Relaxed point defects in AgI (F-43m)

Each is one defect in a periodic cell, named by the atoms that it adds and removes. Nearby atoms may have rearranged, and its site needn't be the most stable one. Unless it was free, the lattice is the bulk crystal's, which may come from another functional.

One I vacancy (Ag27I26, charge +1), relaxed in r2SCAN:
53
Lattice="9.8647 0 -9.8647 0 9.8647 -9.8647 9.8647 9.8647 0" pbc="T T T"
I 14.819 14.812 -18.024
I 18.073 18.054 -18.029
I 11.439 8.19 -14.783
I 8.199 11.436 -14.786
I 14.817 11.571 -14.779
I 11.574 14.812 -14.779
I 18.075 14.799 -14.793
I 14.805 18.071 -14.799
Ag 6.574 6.589 -13.158
Ag 9.879 9.894 -13.096
Ag 13.14 13.151 -13.096
I 11.443 4.944 -11.539
I 8.21 8.203 -11.524
I 14.79 8.213 -11.509
I 4.95 11.44 -11.541
I 11.512 11.501 -11.49
I 18.064 11.559 -11.537
I 8.226 14.785 -11.512
I 14.804 14.796 -11.524
I 11.573 18.062 -11.528
Ag 9.882 6.645 -9.856
Ag 6.635 9.895 -9.858
Ag 13.153 9.875 -9.866
Ag 16.382 13.149 -9.858
Ag 9.868 13.16 -9.867
Ag 13.142 16.386 -9.858
I 8.196 4.946 -8.292
I 4.95 8.191 -8.297
I 11.508 8.236 -8.226
I 8.244 11.501 -8.225
I 14.772 11.498 -8.229
I 11.511 14.761 -8.228
Ag 3.288 3.293 -6.581
Ag 6.571 6.587 -6.574
Ag 13.143 6.647 -6.591
Ag 9.871 9.88 -6.579
Ag 16.382 9.886 -6.595
Ag 6.639 13.151 -6.592
Ag 9.881 16.382 -6.591
Ag 9.285 3.873 -6.002
Ag 3.878 9.279 -5.991
I 11.508 11.501 -4.958
I 4.929 4.911 -4.946
I 8.225 8.216 -4.947
Ag 13.143 9.886 -3.355
Ag 9.877 13.15 -3.352
Ag 6.581 3.298 -3.294
Ag 3.3 6.584 -3.297
Ag 9.857 6.592 -3.29
Ag 6.575 9.851 -3.294
Ag 3.871 3.874 -0.585
Ag 9.273 9.275 -0.596
Ag 6.581 6.586 -0.014

One I vacancy (Ag27I26, charge -1), relaxed in r2SCAN:
53
Lattice="9.8647 0 -9.8647 0 9.8647 -9.8647 9.8647 9.8647 0" pbc="T T T"
Ag 16.428 16.471 -19.634
Ag 10.539 10.333 -19.091
Ag 12.555 12.276 -19.109
I 14.67 14.686 -18.201
I 18.2 18.214 -18.17
Ag 10.533 12.342 -17.153
Ag 12.502 10.345 -17.08
Ag 9.845 6.649 -16.43
Ag 6.636 9.9 -16.43
Ag 16.331 13.185 -16.435
Ag 13.16 16.378 -16.447
I 11.587 8.348 -14.924
I 14.67 11.407 -14.927
I 8.345 11.626 -14.925
I 11.404 14.689 -14.93
I 18.082 14.783 -14.814
I 14.785 18.102 -14.809
Ag 13.167 13.189 -13.265
Ag 6.577 6.6 -13.156
Ag 9.854 9.897 -13.218
Ag 16.443 9.974 -13.158
Ag 6.57 13.078 -13.151
Ag 9.955 16.461 -13.17
Ag 9.851 3.327 -13.06
Ag 13.052 6.614 -13.149
Ag 3.29 9.889 -13.099
I 8.225 8.24 -11.503
I 14.804 8.219 -11.527
I 11.512 11.524 -11.534
I 8.196 14.818 -11.528
I 14.791 14.782 -11.507
I 11.608 4.84 -11.407
I 18.207 11.414 -11.393
I 4.785 11.614 -11.365
I 11.426 18.202 -11.392
Ag 6.679 3.325 -9.875
Ag 9.863 6.517 -9.871
Ag 3.306 6.644 -9.877
Ag 6.519 9.885 -9.862
Ag 13.156 9.889 -9.874
Ag 9.852 13.181 -9.884
I 11.509 8.217 -8.228
I 8.202 11.524 -8.219
I 14.809 11.525 -8.23
I 11.502 14.808 -8.223
I 8.363 4.808 -8.115
I 4.82 8.33 -8.132
Ag 6.602 6.585 -6.676
Ag 3.302 3.321 -6.567
Ag 9.866 9.886 -6.577
I 4.948 4.957 -4.916
I 8.211 8.215 -4.93
I 11.503 11.524 -4.923

One Ag vacancy (Ag26I27, charge -1), relaxed in r2SCAN:
53
Lattice="9.8647 0 -9.8647 0 9.8647 -9.8647 9.8647 9.8647 0" pbc="T T T"
Ag 13.082 13.101 -19.652
Ag 16.49 16.516 -19.658
I 11.381 11.383 -18.215
I 18.169 18.169 -18.174
I 14.79 14.786 -18.104
Ag 13.071 9.949 -16.507
Ag 9.943 13.102 -16.514
Ag 19.657 16.51 -16.498
Ag 16.502 19.674 -16.497
Ag 16.428 13.168 -16.432
Ag 13.161 16.445 -16.427
I 11.503 8.202 -14.815
I 8.218 11.503 -14.819
I 14.789 11.473 -14.804
I 11.486 14.786 -14.8
I 18.098 14.783 -14.8
I 14.797 18.094 -14.8
Ag 13.154 6.595 -13.151
Ag 9.857 9.874 -13.177
Ag 13.161 13.17 -13.163
Ag 16.43 16.443 -13.166
Ag 16.511 9.958 -13.093
Ag 19.656 13.11 -13.08
Ag 6.589 13.156 -13.141
Ag 9.932 16.515 -13.096
Ag 13.1 19.679 -13.101
I 11.512 4.911 -11.512
I 8.213 8.203 -11.513
I 14.814 8.21 -11.517
I 4.912 11.503 -11.512
I 11.503 11.493 -11.512
I 8.219 14.81 -11.508
I 14.8 14.78 -11.496
I 18.205 11.388 -11.395
I 11.431 18.164 -11.429
Ag 9.862 6.564 -9.864
Ag 6.55 9.872 -9.865
Ag 13.176 9.872 -9.864
Ag 16.514 13.097 -9.937
Ag 9.865 13.182 -9.862
Ag 13.108 16.512 -9.936
I 8.213 4.905 -8.219
I 4.908 8.209 -8.218
I 11.506 8.206 -8.221
I 8.217 11.494 -8.223
I 14.813 11.497 -8.22
I 11.509 14.81 -8.225
Ag 6.582 6.598 -6.581
Ag 9.869 9.877 -6.552
Ag 13.144 13.16 -6.587
I 4.933 4.916 -4.936
I 8.219 8.208 -4.917
I 11.508 11.506 -4.917

One interstitial I atom (Ag27I28, charge +1), relaxed in r2SCAN:
55
Lattice="9.8647 0 -9.8647 0 9.8647 -9.8647 9.8647 9.8647 0" pbc="T T T"
I 14.887 14.814 -17.976
I 17.908 17.914 -18.002
I 11.189 10.618 -17.314
I 8.12 11.464 -14.755
I 11.544 14.735 -14.83
I 14.745 18.051 -14.754
I 11.422 8.083 -14.718
I 14.867 11.5 -14.72
I 18.057 14.736 -14.721
Ag 9.995 16.449 -13.172
Ag 9.829 9.9 -13.145
Ag 13.134 13.134 -13.118
Ag 19.687 13.111 -13.083
Ag 16.404 16.43 -13.14
I 11.494 5.083 -11.613
I 5.02 11.463 -11.595
I 8.184 8.208 -11.538
I 14.801 8.246 -11.466
I 18.055 11.449 -11.453
I 11.49 11.47 -11.518
I 8.298 14.802 -11.54
I 14.77 14.759 -11.506
I 11.537 18.092 -11.473
Ag 6.65 9.921 -9.854
Ag 16.389 13.122 -9.862
Ag 9.899 13.167 -9.869
Ag 13.147 16.41 -9.854
Ag 9.781 6.666 -9.813
Ag 13.122 9.908 -9.829
I 11.417 2.806 -9.34
I 8.105 4.98 -8.263
I 4.975 8.197 -8.295
I 11.5 8.205 -8.219
I 8.284 11.491 -8.221
I 14.77 11.485 -8.191
I 11.497 14.793 -8.21
Ag 13.134 6.616 -6.581
Ag 6.66 13.087 -6.563
Ag 13.119 13.15 -6.586
Ag 9.789 16.35 -6.572
Ag 6.55 6.683 -6.519
Ag 16.368 9.847 -6.544
Ag 9.903 9.877 -6.548
Ag 9.436 3.632 -6.259
Ag 3.727 9.4 -6.124
I 4.941 4.91 -4.981
I 8.283 8.185 -4.912
I 11.483 11.536 -4.904
Ag 6.593 3.391 -3.269
Ag 3.479 6.644 -3.341
Ag 6.636 9.804 -3.286
Ag 13.112 9.901 -3.31
Ag 4.093 3.989 -0.669
Ag 6.53 6.469 -0.116
Ag 9.554 9.501 -0.105

One interstitial I atom (Ag27I28, charge -1), loosely relaxed in r2SCAN:
55
Lattice="9.8647 0 -9.8647 0 9.8647 -9.8647 9.8647 9.8647 0" pbc="T T T"
I 14.854 14.712 -18.127
I 18.103 18.011 -18.057
I 11.508 11.629 -17.988
Ag 13.015 9.933 -16.33
I 15.053 17.927 -15.313
I 18.204 14.649 -14.957
I 14.853 11.448 -14.887
I 11.457 8.152 -14.798
I 8.254 11.556 -14.774
I 11.568 14.834 -14.786
Ag 16.507 16.369 -13.318
Ag 9.908 9.9 -13.181
Ag 13.09 13.051 -13.246
Ag 13.143 6.594 -13.147
I 15.179 14.188 -11.849
I 4.55 7.872 -11.717
I 11.463 4.909 -11.584
I 8.404 8.148 -11.617
I 14.83 8.191 -11.541
I 11.517 11.481 -11.511
I 18.143 11.489 -11.547
I 4.872 11.738 -11.512
I 8.188 14.715 -11.49
I 10.691 18.148 -11.416
Ag 6.307 9.611 -10.088
Ag 9.898 6.567 -9.885
Ag 13.183 9.844 -9.904
Ag 6.594 16.446 -9.86
Ag 13.066 3.394 -9.845
Ag 9.796 13.059 -9.848
Ag 6.697 3.22 -9.728
Ag 2.833 6.976 -9.688
Ag 9.674 0.281 -9.538
I 8.117 11.28 -8.426
I 11.508 8.21 -8.272
I 14.762 11.504 -8.25
I 11.542 14.695 -8.312
I 8.243 4.969 -8.203
I 4.854 8.233 -7.904
Ag 6.712 0.174 -6.682
Ag 13.127 6.528 -6.702
Ag 9.812 9.875 -6.667
Ag 6.667 13.032 -6.702
Ag 9.932 16.367 -6.65
Ag 13.128 13.114 -6.569
Ag 9.84 3.41 -6.496
Ag 6.557 6.522 -6.537
I 8.194 8.214 -5.002
I 11.558 11.35 -4.98
I 4.861 4.902 -4.95
Ag 9.722 6.434 -3.417
Ag 9.916 13.066 -3.377
Ag 6.549 3.337 -3.331
Ag 6.614 9.9 -3.302
Ag 12.8 9.878 -2.957

One interstitial Ag atom (Ag28I27, charge +1), relaxed in r2SCAN:
55
Lattice="9.8647 0 -9.8647 0 9.8647 -9.8647 9.8647 9.8647 0" pbc="T T T"
I 11.512 11.497 -18.087
I 14.792 14.781 -18.098
I 18.083 18.068 -18.085
I 11.509 8.207 -14.786
I 8.216 11.499 -14.787
I 14.794 11.485 -14.797
I 11.498 14.78 -14.807
Ag 14.79 14.813 -14.78
I 18.094 14.787 -14.791
I 14.792 18.087 -14.804
Ag 9.869 9.875 -13.163
Ag 6.609 6.627 -13.122
Ag 13.121 13.127 -13.118
I 11.513 4.936 -11.515
I 8.238 8.227 -11.492
I 14.785 8.208 -11.511
I 4.945 11.498 -11.515
I 11.494 11.485 -11.494
I 18.087 11.495 -11.513
I 8.22 14.776 -11.513
I 14.803 14.786 -11.5
I 11.512 18.067 -11.515
Ag 9.87 6.573 -9.863
Ag 0.006 9.869 -9.864
Ag 6.57 9.877 -9.86
Ag 13.165 9.872 -9.865
Ag 9.864 13.172 -9.863
Ag 6.608 3.264 -9.828
Ag 3.26 6.614 -9.825
I 8.216 4.937 -8.22
I 4.944 8.208 -8.222
I 11.494 8.224 -8.236
I 8.228 11.494 -8.228
I 14.783 11.5 -8.22
I 11.507 14.777 -8.222
Ag 6.611 0.043 -6.61
Ag 3.293 3.305 -6.571
Ag 9.828 3.265 -6.608
Ag 0.038 6.611 -6.603
Ag 6.566 6.577 -6.563
Ag 13.123 6.609 -6.613
Ag 3.263 9.834 -6.602
Ag 9.864 9.874 -6.568
Ag 6.6 13.135 -6.594
I 4.929 4.912 -4.937
I 8.221 8.207 -4.946
I 11.511 11.499 -4.946
Ag 3.257 0.044 -3.256
Ag 0.038 3.268 -3.261
Ag 6.571 3.307 -3.295
Ag 3.304 6.577 -3.299
Ag 9.83 6.612 -3.261
Ag 6.606 9.833 -3.262
Ag 3.264 3.267 -0.038
Ag 6.608 6.612 -0.037

I in place of one Ag atom (Ag26I28, charge -2), loosely relaxed in r2SCAN:
54
Lattice="9.8647 0 -9.8647 0 9.8647 -9.8647 9.8647 9.8647 0" pbc="T T T"
I 10.521 11.174 -18.409
I 18.147 18.071 -18.164
I 14.978 15.28 -18.06
Ag 12.435 9.66 -16.952
Ag 9.936 13.085 -16.539
Ag 19.649 16.48 -16.482
Ag 16.488 19.602 -16.534
Ag 16.322 13.27 -16.426
I 11.493 14.724 -14.897
I 11.446 8.205 -14.78
I 8.179 11.447 -14.845
I 18.102 14.823 -14.763
I 14.797 18.094 -14.772
I 15.114 11.748 -14.21
Ag 9.911 16.404 -13.221
Ag 6.596 6.599 -13.123
Ag 9.718 9.798 -13.137
Ag 19.619 13.122 -13.078
Ag 13.043 13.221 -13.091
I 4.812 11.475 -11.758
I 14.713 8.175 -11.581
I 8.2 14.729 -11.632
I 11.469 4.904 -11.471
I 11.444 11.441 -11.54
I 18.195 11.351 -11.49
I 14.785 14.823 -11.473
I 11.321 18.091 -11.529
I 8.04 8.329 -11.384
Ag 16.515 13.045 -10.068
Ag 12.926 16.419 -10.033
Ag 12.545 2.847 -9.909
Ag 9.749 6.607 -9.94
Ag 13.151 9.856 -9.886
Ag 9.806 13.133 -9.931
Ag 6.121 10.076 -9.609
I 8.178 4.867 -8.307
I 11.441 8.206 -8.272
I 14.826 11.462 -8.271
I 4.775 7.898 -8.246
I 8.229 11.511 -8.231
I 11.421 14.735 -8.249
I 4.32 11.715 -7.868
Ag 13.084 13.055 -6.679
Ag 6.543 6.453 -6.626
Ag 13.102 6.656 -6.556
Ag 9.808 9.839 -6.591
I 4.828 4.843 -5.001
I 8.189 8.086 -5.021
I 11.425 11.493 -4.961
Ag 6.539 3.256 -3.388
Ag 3.242 6.511 -3.328
Ag 12.975 9.738 -3.322
Ag 6.74 9.693 -3.198
Ag 6.741 6.73 -0.191

I in place of one Ag atom (Ag26I28, charge -1, atomic moments summing to 0.8 μB), loosely relaxed in r2SCAN:
54
Lattice="9.8647 0 -9.8647 0 9.8647 -9.8647 9.8647 9.8647 0" pbc="T T T"
I 10.78 10.903 -18.42
I 18.111 18.169 -18.127
I 15.467 15.452 -17.884
I 13.847 12.52 -17.755
Ag 9.903 12.913 -16.683
Ag 12.919 10.119 -16.521
Ag 16.353 19.577 -16.453
Ag 19.492 16.441 -16.42
Ag 16.184 13.147 -16.146
I 11.585 14.551 -15.053
I 11.421 8.237 -14.866
I 8.153 11.436 -14.869
I 14.643 18.095 -14.732
I 18.028 14.728 -14.648
I 14.866 11.107 -14.428
Ag 10.114 16.236 -13.369
Ag 9.781 9.865 -13.157
Ag 13.18 13.043 -13.206
Ag 16.333 16.486 -13.139
Ag 9.795 3.188 -12.98
I 4.822 11.432 -11.707
I 8.289 14.683 -11.701
I 11.45 4.984 -11.517
I 14.667 8.104 -11.51
I 8.09 8.259 -11.467
I 11.406 11.505 -11.499
I 14.646 14.809 -11.509
I 11.25 17.992 -11.529
I 18.096 11.372 -11.404
Ag 16.383 13.119 -10.037
Ag 13.121 9.906 -9.901
Ag 12.998 16.568 -9.895
Ag 9.746 6.614 -9.831
Ag 6.396 9.979 -9.839
Ag 9.77 13.156 -9.794
I 8.161 4.836 -8.28
I 4.81 8.23 -8.213
I 11.465 8.214 -8.238
I 8.096 11.535 -8.177
I 14.776 11.473 -8.243
I 11.389 14.83 -8.207
Ag 13.168 6.544 -6.699
Ag 6.518 6.567 -6.693
Ag 13.028 13.091 -6.684
Ag 9.76 9.872 -6.62
I 4.853 4.874 -5.051
I 8.276 8.019 -5.002
I 11.384 11.507 -4.954
Ag 6.512 3.265 -3.399
Ag 3.237 6.56 -3.446
Ag 12.847 9.774 -3.228
Ag 6.869 9.502 -3.056
Ag 2.482 2.644 -0.446
Ag 6.977 6.82 -0.392

Ag in place of one I atom (Ag28I26, charge +2), loosely relaxed in r2SCAN:
54
Lattice="9.8647 0 -9.8647 0 9.8647 -9.8647 9.8647 9.8647 0" pbc="T T T"
I 17.973 17.95 -18.195
I 14.794 14.78 -17.978
Ag 9.214 9.197 -15.799
I 14.84 11.611 -14.797
I 11.612 14.829 -14.792
I 18.085 14.839 -14.807
I 14.844 18.081 -14.802
I 11.614 8.096 -14.69
I 8.127 11.599 -14.702
Ag 6.577 6.588 -13.146
Ag 9.901 9.913 -13.084
Ag 13.174 13.18 -13.113
I 8.226 8.227 -11.561
I 14.839 8.341 -11.551
I 18.096 11.61 -11.551
I 8.365 14.841 -11.551
I 11.418 4.919 -11.51
I 4.92 11.448 -11.503
I 11.543 11.527 -11.526
I 14.829 14.801 -11.537
I 11.639 18.094 -11.545
Ag 9.887 6.699 -9.869
Ag 6.685 9.917 -9.881
Ag 13.14 9.917 -9.856
Ag 9.916 13.15 -9.867
Ag 16.408 13.174 -9.886
Ag 13.183 16.396 -9.893
I 4.965 8.225 -8.353
I 8.214 4.965 -8.335
I 8.273 11.523 -8.253
I 14.811 11.524 -8.267
I 11.549 14.79 -8.267
I 11.537 8.251 -8.249
Ag 6.657 6.694 -6.67
Ag 13.149 6.695 -6.589
Ag 9.91 9.908 -6.625
Ag 16.366 9.912 -6.602
Ag 13.156 13.146 -6.634
Ag 6.697 13.151 -6.6
Ag 9.914 16.358 -6.613
Ag 9.384 3.895 -6.102
Ag 3.918 9.361 -6.077
I 4.975 4.973 -5.09
I 8.267 8.255 -4.986
I 11.534 11.524 -4.994
Ag 9.948 6.696 -3.36
Ag 6.67 9.931 -3.366
Ag 13.17 9.92 -3.4
Ag 9.895 13.162 -3.409
Ag 3.618 6.267 -2.986
Ag 6.223 3.702 -2.935
Ag 4.146 4.196 -0.845
Ag 9.353 9.345 -0.633
Ag 6.276 6.277 -0.302

Ag in place of one I atom (Ag28I26, charge -1, atomic moments summing to 0.4 μB), relaxed in r2SCAN:
54
Lattice="9.8647 0 -9.8647 0 9.8647 -9.8647 9.8647 9.8647 0" pbc="T T T"
Ag 16.412 16.411 -19.684
Ag 13.018 12.97 -19.577
Ag 11.416 11.41 -18.111
I 14.738 14.724 -18.093
I 18.083 18.081 -18.115
Ag 13.064 10.096 -16.496
Ag 9.991 13.009 -16.509
Ag 9.867 6.626 -16.432
Ag 16.433 13.163 -16.419
Ag 13.144 16.411 -16.427
Ag 16.447 19.719 -16.449
I 11.554 8.243 -14.815
I 8.237 11.496 -14.812
I 14.809 11.518 -14.761
I 11.485 14.747 -14.804
I 18.091 14.81 -14.801
I 14.783 18.074 -14.797
Ag 9.879 9.849 -13.157
Ag 9.849 3.298 -13.138
Ag 6.574 6.583 -13.144
Ag 13.101 6.555 -13.132
Ag 16.414 9.841 -13.132
Ag 6.558 13.076 -13.135
Ag 13.158 13.161 -13.139
Ag 9.856 16.409 -13.14
Ag 13.124 19.706 -13.129
I 8.223 8.205 -11.487
I 14.773 8.172 -11.49
I 4.885 11.488 -11.463
I 11.5 11.491 -11.494
I 18.035 11.522 -11.533
I 8.185 14.754 -11.499
I 14.782 14.812 -11.488
I 11.468 18.062 -11.491
I 11.525 4.861 -11.45
Ag 9.875 0.113 -9.862
Ag 6.575 3.302 -9.856
Ag 13.149 9.85 -9.851
Ag 9.857 6.539 -9.842
Ag 3.288 6.62 -9.837
Ag 6.552 9.845 -9.829
Ag 9.856 13.155 -9.845
I 8.25 4.864 -8.164
I 11.495 8.195 -8.203
I 8.211 11.488 -8.203
I 14.785 11.494 -8.213
I 11.5 14.792 -8.208
I 4.886 8.248 -8.146
Ag 3.273 3.286 -6.561
Ag 6.558 6.557 -6.588
Ag 9.837 9.839 -6.547
I 4.924 4.899 -4.903
I 8.194 8.175 -4.913
I 11.491 11.485 -4.923
